Relaxed structures: P63/mmc Ti2AlN(0001) on C2/c SrGa4O7(110)

6 cells of Ti2AlN(0001) on 1 of SrGa4O7(110), with [1-210] along [001]; the film is strained by +3.7% and −4.9% in the plane and +0.5% along its normal. The learned potential PET-MAD placed the film on the substrate, for up to three pairs of terminations. DFT then relaxed up to 6 Å on each side of the interface, with the rest of the substrate held and the rest of the film rigid, and the same atoms of each slab alone.

The interface (12 Al, 24 Ga, 12 N, 42 O, 6 Sr and 24 Ti atoms), relaxed in r2SCAN+rVV10:
120
Lattice="5.7054 0 0 -1.8224 7.9492 0 0 0 48" pbc="T T F"
O 3.195 6.52 6.674
O 2.529 2.22 7.231
Ga -1.036 5.745 7.231
Sr 0.565 1.06 7.518
O 0.254 6.934 7.462
O -0.949 4.141 8.025
Ga 1.947 6.577 8.037
Ga 3.015 3.324 8.487
O 1.885 4.855 8.829
O 2.74 7.88 9.033
Ga 0.276 4.125 9.486
O 0.599 2.353 9.669
O 3.471 2.747 10.182
Ga 3.883 0.978 10.334
O -0.406 5.146 10.791
O 2.228 0.22 10.857
Ga 1.033 1.594 11.267
Ga 0.303 6.524 11.727
O 5.073 0.902 11.795
Sr 3.487 4.218 12.245
O 1.963 6.194 12.425
O 1.678 2.572 12.629
O -0.89 6.7 13.136
Ga 3.156 7.468 13.054
O -0.694 3.738 14.171
Ga 0.966 2.971 14.254
O 2.443 7.866 14.679
O 2.158 4.244 14.883
Sr 0.634 6.221 15.062
O 0.871 1.587 15.512
Ga 3.819 3.914 15.581
Ga 4.911 0.877 16.058
O 3.724 2.271 16.474
O -1.174 5.318 16.49
Ga 2.058 1.523 16.965
O 0.634 7.697 17.139
O 5.309 0.131 17.677
Ga 3.885 6.306 17.85
O 1.413 2.51 18.326
O 2.22 5.557 18.342
Ga 1.033 6.951 18.758
Ga 2.125 3.914 19.235
O -0.633 6.241 19.304
Sr 5.309 1.608 19.754
O 3.785 3.584 19.933
O 1.678 7.912 20.137
O 0.933 4.09 20.645
Ga -0.728 4.858 20.562
O 1.128 1.129 21.68
Ga 2.788 0.361 21.762
O 4.265 5.256 22.187
O 3.981 1.635 22.391
Sr 2.457 3.611 22.571
O 0.955 6.938 23.035
Ga -0.061 1.332 23.082
Ga -0.751 6.265 23.508
O 0.489 2.873 23.846
O 3.724 7.636 23.944
Ga 1.975 7.117 24.63
O -0.068 5.492 25.012
Ga -0.094 3.682 25.351
O 2.834 0.352 25.643
O 2.83 5.878 25.625
O 3.907 3.287 26.038
O -0.213 1.186 26.638
O 1.242 3.416 26.601
Ga 3.712 1.524 26.71
Sr -0.883 7.085 26.699
Ga 2.672 4.514 26.776
Ga 0.486 2.303 27.975
O 3.133 5.013 28.509
O 3.327 1.57 28.565
Ti 2.021 0.66 29.914
Ti 4.854 0.696 29.92
Ti 3.31 3.322 29.863
Ti -1.133 5.934 29.923
Ti 1.786 5.873 29.864
Ti 0.443 3.35 30.18
N 1.654 7.696 31.037
N 1.937 2.387 31.115
N 4.739 2.392 31.135
N 0.345 5.118 31.129
N 3.202 5.077 31.134
N -1.208 7.701 31.082
Ti 0.26 6.836 32.231
Ti 3.1 6.835 32.24
Ti 0.521 1.492 32.29
Ti 3.366 1.512 32.269
Ti 1.826 4.177 32.297
Ti 4.65 4.179 32.299
Al 1.947 0.583 34.517
Al 4.799 0.583 34.517
Al 0.388 3.232 34.517
Al 3.241 3.232 34.517
Al -1.17 5.882 34.517
Al 1.683 5.882 34.517
Ti 0.492 1.493 36.731
Ti 3.345 1.493 36.731
Ti 1.787 4.142 36.731
Ti 4.639 4.142 36.731
Ti 0.228 6.792 36.731
Ti 3.081 6.792 36.731
N 1.881 2.385 37.902
N 4.733 2.385 37.902
N 0.322 5.035 37.902
N 3.175 5.035 37.902
N -1.236 7.685 37.902
N 1.617 7.685 37.902
Ti 1.973 0.63 39.074
Ti 4.826 0.63 39.074
Ti 0.415 3.28 39.074
Ti 3.268 3.28 39.074
Ti -1.143 5.929 39.074
Ti 1.709 5.929 39.074
Al 0.52 1.554 41.314
Al 3.373 1.554 41.314
Al 1.814 4.204 41.314
Al 4.667 4.204 41.314
Al 0.256 6.854 41.314
Al 3.109 6.854 41.314

The slab of C2/c SrGa4O7(110) alone (24 Ga, 42 O and 6 Sr atoms), relaxed in r2SCAN+rVV10:
72
Lattice="5.7054 0 0 -1.8224 7.9492 0 0 0 34.56" pbc="T T F"
O 3.195 6.52 6.55
O 2.529 2.22 7.108
Ga -1.036 5.745 7.108
O 0.254 6.934 7.338
Sr 0.565 1.06 7.394
O -0.949 4.141 7.902
Ga 1.947 6.577 7.914
Ga 3.015 3.324 8.364
O 1.885 4.855 8.705
O 2.74 7.88 8.91
Ga 0.276 4.125 9.363
O 0.599 2.353 9.545
O 3.471 2.747 10.059
Ga 3.883 0.978 10.21
O 2.228 0.22 10.733
O -0.406 5.146 10.668
Ga 1.033 1.594 11.143
Ga 0.303 6.524 11.603
O 5.073 0.902 11.672
Sr 3.487 4.218 12.122
O 1.963 6.194 12.302
O 1.678 2.572 12.505
Ga 3.156 7.468 12.931
O -0.89 6.7 13.013
O -0.694 3.738 14.048
Ga 0.966 2.971 14.13
O 2.443 7.866 14.555
O 2.158 4.244 14.759
Sr 0.634 6.221 14.939
O 0.871 1.587 15.389
Ga 3.819 3.914 15.457
Ga 4.911 0.877 15.935
O 3.724 2.271 16.351
O -1.174 5.318 16.367
Ga 2.058 1.523 16.842
O 0.634 7.697 17.015
O 5.309 0.131 17.554
Ga 3.885 6.306 17.727
O 1.413 2.51 18.202
O 2.22 5.557 18.219
Ga 1.033 6.951 18.635
Ga 2.125 3.914 19.112
O -0.633 6.241 19.18
Sr 5.309 1.608 19.631
O 3.785 3.584 19.81
O 1.678 7.912 20.014
Ga -0.728 4.858 20.439
O 0.933 4.09 20.521
Ga 2.788 0.361 21.639
O 1.128 1.129 21.556
O 4.265 5.256 22.064
O 3.981 1.635 22.268
Sr 2.457 3.611 22.448
O 0.882 6.922 22.88
Ga -0.069 1.289 22.956
Ga -0.785 6.235 23.419
O 3.721 7.601 23.839
O 0.638 2.671 23.901
Ga 2.065 6.841 24.344
O 2.474 5.07 24.504
O -0.355 5.476 25.019
Ga -0.037 3.704 25.198
O 1.382 7.888 25.644
O 4.06 2.968 25.859
Ga 2.927 4.498 26.198
Ga 4.002 1.238 26.637
O 1.188 3.68 26.659
O -0.012 0.878 27.218
Sr -0.323 6.759 27.172
Ga 1.283 2.062 27.415
O 3.414 5.6 27.454
O 2.75 1.297 28

The strained slab of P63/mmc Ti2AlN(0001) alone (12 Al, 12 N and 24 Ti atoms), relaxed in r2SCAN+rVV10:
48
Lattice="5.7054 0 0 -1.8224 7.9492 0 0 0 25.6" pbc="T T F"
Ti 1.986 0.675 7.121
Ti 4.839 0.675 7.121
Ti 0.428 3.325 7.121
Ti 3.281 3.325 7.121
Ti -1.13 5.974 7.121
Ti 1.722 5.974 7.121
N 1.886 2.437 8.263
N 4.739 2.437 8.263
N 0.328 5.086 8.263
N 3.181 5.086 8.263
N -1.23 7.736 8.263
N 1.622 7.736 8.263
Ti 0.495 1.55 9.428
Ti 3.347 1.55 9.428
Ti 1.789 4.199 9.428
Ti 4.642 4.2 9.428
Ti 0.231 6.849 9.428
Ti 3.083 6.849 9.428
Al 1.932 0.616 11.678
Al 4.784 0.616 11.678
Al 0.373 3.265 11.678
Al 3.226 3.265 11.678
Al -1.185 5.915 11.678
Al 1.668 5.915 11.678
Ti 0.477 1.526 13.892
Ti 3.33 1.526 13.892
Ti 1.772 4.176 13.892
Ti 4.624 4.176 13.892
Ti 0.213 6.825 13.892
Ti 3.066 6.825 13.892
N 1.866 2.419 15.063
N 4.718 2.419 15.063
N 0.307 5.068 15.063
N 3.16 5.068 15.063
N -1.251 7.718 15.063
N 1.602 7.718 15.063
Ti 1.958 0.663 16.235
Ti 4.811 0.663 16.235
Ti 0.4 3.313 16.235
Ti 3.253 3.313 16.235
Ti -1.158 5.963 16.235
Ti 1.694 5.963 16.235
Al 0.505 1.588 18.475
Al 3.358 1.588 18.475
Al 1.799 4.238 18.475
Al 4.652 4.238 18.475
Al 0.241 6.887 18.475
Al 3.094 6.887 18.475

The interface (12 Al, 24 Ga, 12 N, 42 O, 6 Sr and 24 Ti atoms), relaxed in r2SCAN+rVV10:
120
Lattice="5.7054 0 0 -1.8224 7.9492 0 0 0 48" pbc="T T F"
O 3.195 6.52 6.701
O 2.529 2.22 7.259
Ga -1.036 5.745 7.258
Sr 0.565 1.06 7.545
O 0.254 6.934 7.489
O -0.949 4.141 8.053
Ga 1.947 6.577 8.065
Ga 3.015 3.324 8.515
O 1.885 4.855 8.856
O 2.74 7.88 9.061
Ga 0.276 4.125 9.514
O 0.599 2.353 9.696
O 3.471 2.747 10.21
Ga 3.883 0.978 10.361
O -0.406 5.146 10.819
O 2.228 0.22 10.884
Ga 1.033 1.594 11.294
O 5.073 0.902 11.823
Ga 0.303 6.524 11.754
Sr 3.487 4.218 12.273
O 1.963 6.194 12.452
O 1.678 2.572 12.656
Ga 3.156 7.468 13.081
O -0.89 6.7 13.164
O -0.694 3.738 14.199
Ga 0.966 2.971 14.281
O 2.443 7.866 14.706
O 2.158 4.244 14.91
Sr 0.634 6.221 15.09
O 0.871 1.587 15.54
Ga 3.819 3.914 15.608
Ga 4.911 0.877 16.086
O 3.724 2.271 16.502
O -1.174 5.318 16.518
Ga 2.058 1.523 16.993
O 0.634 7.697 17.166
O 5.309 0.131 17.705
Ga 3.885 6.306 17.878
O 1.413 2.51 18.353
O 2.22 5.557 18.37
Ga 1.033 6.951 18.786
Ga 2.125 3.914 19.263
O -0.633 6.241 19.331
Sr 5.309 1.608 19.782
O 3.785 3.584 19.961
O 1.678 7.912 20.165
Ga -0.728 4.858 20.59
O 0.933 4.09 20.672
O 1.128 1.129 21.707
Ga 2.788 0.361 21.79
O 4.265 5.256 22.215
O 3.981 1.635 22.419
Sr 2.457 3.611 22.598
Ga -0.069 1.301 23.096
O 0.919 6.928 23.06
Ga -0.755 6.202 23.579
O 0.466 2.843 23.864
O 3.82 7.642 24.068
Ga 2.114 6.902 24.522
O 2.624 5.16 24.723
O -0.266 5.492 25.2
Ga -0.017 3.695 25.361
O 3.313 0.096 25.775
O 4.155 3.087 26.271
Ga 2.838 4.485 26.428
O 1.394 3.289 26.479
Ga 3.921 1.343 26.956
Sr -0.578 7.132 26.984
O 2.978 5.802 27.679
O -0.221 1.019 27.947
Ga 1.072 2.499 28.12
O 2.52 1.135 28.153
Al 2.732 5.93 29.515
Al 5.484 0.806 29.918
Al 2.704 0.853 29.971
Al -0.197 6.017 30.029
Al 4.149 3.544 30.081
Al 1.231 3.615 30.166
Ti 4.235 1.789 32.127
Ti 1.183 7.056 32.131
Ti 3.993 7.06 32.111
Ti 1.377 1.758 32.169
Ti 2.694 4.447 32.2
Ti -0.17 4.425 32.266
N 4.357 0.016 33.327
N 2.779 2.666 33.344
N -0.32 7.944 33.309
N -0.077 2.65 33.364
N 1.237 5.329 33.375
N 4.077 5.332 33.372
Ti 0.032 0.903 34.501
Ti 2.884 0.905 34.496
Ti 1.325 3.547 34.537
Ti 4.168 3.544 34.532
Ti -0.232 6.225 34.515
Ti 2.624 6.219 34.516
Al 1.463 1.851 36.752
Al 4.316 1.851 36.752
Al -0.095 4.501 36.752
Al 2.758 4.501 36.752
Al 1.199 7.151 36.752
Al 4.052 7.151 36.752
Ti 0.06 0.941 38.978
Ti 2.913 0.941 38.978
Ti 1.355 3.59 38.978
Ti 4.207 3.59 38.978
Ti -0.204 6.24 38.978
Ti 2.649 6.24 38.978
N 1.524 0.046 40.143
N 4.377 0.046 40.143
N -0.034 2.695 40.143
N 2.818 2.695 40.143
N 1.26 5.345 40.143
N 4.113 5.345 40.143
Ti 1.436 1.815 41.307
Ti 4.289 1.815 41.307
Ti -0.122 4.465 41.307
Ti 2.731 4.465 41.307
Ti 1.172 7.115 41.307
Ti 4.025 7.115 41.307

The strained slab of P63/mmc Ti2AlN(0001) alone (12 Al, 12 N and 24 Ti atoms), relaxed in r2SCAN+rVV10:
48
Lattice="5.7054 0 0 -1.8224 7.9492 0 0 0 25.6" pbc="T T F"
Al -0.068 0.789 7.109
Al 2.784 0.789 7.109
Al 1.226 3.438 7.109
Al 4.079 3.438 7.109
Al -0.332 6.088 7.109
Al 2.521 6.088 7.109
Ti 1.354 1.71 9.342
Ti 4.206 1.71 9.342
Ti -0.205 4.359 9.342
Ti 2.648 4.359 9.342
Ti 1.09 7.009 9.342
Ti 3.942 7.009 9.342
N -0.111 2.609 10.523
N 2.742 2.609 10.523
N 1.184 5.259 10.523
N 4.036 5.259 10.523
N -0.375 7.909 10.523
N 2.478 7.909 10.523
Ti -0.016 0.858 11.688
Ti 2.836 0.858 11.688
Ti 1.278 3.508 11.688
Ti 4.131 3.508 11.688
Ti -0.28 6.158 11.688
Ti 2.572 6.158 11.688
Al 1.418 1.802 13.922
Al 4.271 1.802 13.922
Al -0.14 4.452 13.922
Al 2.712 4.452 13.922
Al 1.154 7.101 13.922
Al 4.007 7.101 13.922
Ti 0.015 0.891 16.147
Ti 2.868 0.891 16.147
Ti 1.309 3.541 16.147
Ti 4.162 3.541 16.147
Ti -0.249 6.191 16.147
Ti 2.604 6.191 16.147
N -0.08 2.646 17.312
N 2.773 2.646 17.312
N 1.215 5.296 17.312
N 4.067 5.296 17.312
N -0.344 7.946 17.312
N 2.509 7.946 17.312
Ti 1.391 1.766 18.476
Ti 4.244 1.766 18.476
Ti -0.167 4.416 18.476
Ti 2.685 4.416 18.476
Ti 1.127 7.065 18.476
Ti 3.98 7.065 18.476
